Relaxed crystal structures

HAsTeO5 (P21/c), relaxed in HSE06+D3:
{"group": "P2_1/c", "cell": {"a": 6.24, "b": 4.677, "c": 13.899, "beta": 94.25}, "sites": [["H", "4e", 0.2554, 0.1023, 0.4427], ["As", "4e", 0.1489, 0.6617, 0.3856], ["Te", "4e", 0.3558, 0.6513, 0.6768], ["O", "4e", 0.1026, 0.0678, 0.0962], ["O", "4e", 0.1401, 0.6784, 0.7747], ["O", "4e", 0.2345, 0.5935, 0.97], ["O", "4e", 0.3193, 0.1123, 0.8964], ["O", "4e", 0.4323, 0.2254, 0.2125]]}

NaTiO(AsO4) (P21/c), relaxed in HSE06+D3:
{"group": "P2_1/a", "cell": {"a": 7.115, "b": 8.708, "c": 6.635, "beta": 114.28}, "sites": [["Na", "4e", 0.236, 0.4241, 0.2465], ["Ti", "4e", 0.5171, 0.2569, 0.7469], ["As", "4e", 0.7484, 0.4323, 0.2493], ["O", "4e", 0.7491, 0.3152, 0.7497], ["O", "4e", 0.9146, 0.3121, 0.4343], ["O", "4e", 0.0789, 0.1821, 0.0562], ["O", "4e", 0.3828, 0.4614, 0.6412], ["O", "4e", 0.6147, 0.0416, 0.8509]]}

CaTiSiO5 (C2/c), relaxed in HSE06+D3:
{"group": "C2/c", "cell": {"a": 6.506, "b": 8.631, "c": 6.966, "beta": 113.65}, "sites": [["Ca", "4e", 0, 0.3305, 0.25], ["Ti", "4a", 0, 0, 0], ["Si", "4e", 0, 0.6813, 0.25], ["O", "4e", 0, 0.0709, 0.25], ["O", "8f", 0.1027, 0.2117, 0.6169], ["O", "8f", 0.1852, 0.435, 0.9123]]}

NaGeTaO5 (C2/c), relaxed in HSE06+D3:
{"group": "C2/c", "cell": {"a": 6.751, "b": 8.87, "c": 7.353, "beta": 114.51}, "sites": [["Na", "4e", 0, 0.3279, 0.25], ["Ge", "4e", 0, 0.683, 0.25], ["Ta", "4a", 0, 0, 0], ["O", "4e", 0, 0.0684, 0.25], ["O", "8f", 0.1019, 0.2046, 0.614], ["O", "8f", 0.1943, 0.4377, 0.9148]]}

AlSbSiO5 (C2/c), relaxed in HSE06+D3:
{"group": "C2/c", "cell": {"a": 6.41, "b": 8.642, "c": 6.759, "beta": 113.48}, "sites": [["Sb", "4e", 0, 0.3028, 0.25], ["Al", "4a", 0, 0, 0], ["Si", "4e", 0, 0.6747, 0.25], ["O", "4e", 0, 0.0747, 0.25], ["O", "8f", 0.1042, 0.2122, 0.6117], ["O", "8f", 0.1989, 0.427, 0.9219]]}

CaZrGeO5 (C2/c), relaxed in HSE06+D3:
{"group": "C2/c", "cell": {"a": 6.76, "b": 9.09, "c": 7.38, "beta": 112.97}, "sites": [["Ca", "4e", 0, 0.3316, 0.25], ["Ge", "4e", 0, 0.6789, 0.25], ["Zr", "4a", 0, 0, 0], ["O", "4e", 0, 0.0863, 0.25], ["O", "8f", 0.115, 0.21, 0.624], ["O", "8f", 0.1771, 0.4417, 0.9206]]}

NaTaSiO5 (C2/c), relaxed in HSE06+D3:
{"group": "C2/c", "cell": {"a": 6.706, "b": 8.608, "c": 7.287, "beta": 115.23}, "sites": [["Na", "4e", 0, 0.3317, 0.25], ["Si", "4e", 0, 0.6803, 0.25], ["Ta", "4a", 0, 0, 0], ["O", "4e", 0, 0.0732, 0.25], ["O", "8f", 0.0935, 0.2104, 0.6215], ["O", "8f", 0.1896, 0.4346, 0.9029]]}

SrTiSiO5 (C2/c), relaxed in HSE06+D3:
{"group": "C2/c", "cell": {"a": 6.632, "b": 8.839, "c": 7.04, "beta": 113.52}, "sites": [["Sr", "4e", 0, 0.332, 0.25], ["Ti", "4a", 0, 0, 0], ["Si", "4e", 0, 0.6857, 0.25], ["O", "4e", 0, 0.0619, 0.25], ["O", "8f", 0.0941, 0.2087, 0.6129], ["O", "8f", 0.1892, 0.4264, 0.9068]]}

LiTiO(AsO4) (C2/c), relaxed in HSE06+D3:
{"group": "C2/c", "cell": {"a": 6.218, "b": 8.762, "c": 6.997, "beta": 113.29}, "sites": [["Li", "4e", 0, 0.2921, 0.25], ["Ti", "4a", 0, 0, 0], ["As", "4e", 0, 0.6905, 0.25], ["O", "4e", 0, 0.073, 0.25], ["O", "8f", 0.1372, 0.2001, 0.6346], ["O", "8f", 0.1849, 0.4222, 0.9347]]}

KTiNbO5 (Pnma), relaxed in HSE06+D3:
{"group": "Pnma", "cell": {"a": 6.518, "b": 3.77, "c": 18.605}, "sites": [["K", "4c", -0.0287, 0.75, 0.2169], ["Ti", "4c", 0.8312, 0.25, 0.0373], ["Nb", "4c", 0.2934, 0.25, 0.102], ["O", "4c", 0.1424, 0.25, 0.9904], ["O", "4c", 0.9746, 0.25, 0.1177], ["O", "4c", 0.738, 0.25, 0.924], ["O", "4c", 0.5726, 0.25, 0.0721], ["O", "4c", 0.3182, 0.25, 0.197]]}

CaTiGeO5 (C2/c), relaxed in HSE06+D3:
{"group": "C2/c", "cell": {"a": 6.593, "b": 8.815, "c": 7.063, "beta": 113.46}, "sites": [["Ca", "4e", 0, 0.3266, 0.25], ["Ti", "4a", 0, 0, 0], ["Ge", "4e", 0, 0.6818, 0.25], ["O", "4e", 0, 0.0676, 0.25], ["O", "8f", 0.107, 0.2078, 0.6069], ["O", "8f", 0.1898, 0.4418, 0.9234]]}

LiTiO(AsO4) (Cmme), relaxed in HSE06+D3:
{"group": "Cmme", "cell": {"a": 9.268, "b": 9.353, "c": 4.195}, "sites": [["Li", "4d", 0, 0, 0.5], ["Ti", "4g", 0, 0.25, 0.1203], ["As", "4a", 0.25, 0, 0], ["O", "4g", 0, 0.25, 0.7249], ["O", "16o", 0.143, 0.1005, 0.2303]]}

CdTiSiO5 (C2/c), relaxed in HSE06+D3:
{"group": "C2/c", "cell": {"a": 6.488, "b": 8.549, "c": 7.023, "beta": 114.05}, "sites": [["Cd", "4e", 0, 0.3309, 0.25], ["Ti", "4a", 0, 0, 0], ["Si", "4e", 0, 0.6805, 0.25], ["O", "4e", 0, 0.0743, 0.25], ["O", "8f", 0.1064, 0.2106, 0.6224], ["O", "8f", 0.1847, 0.4369, 0.9134]]}
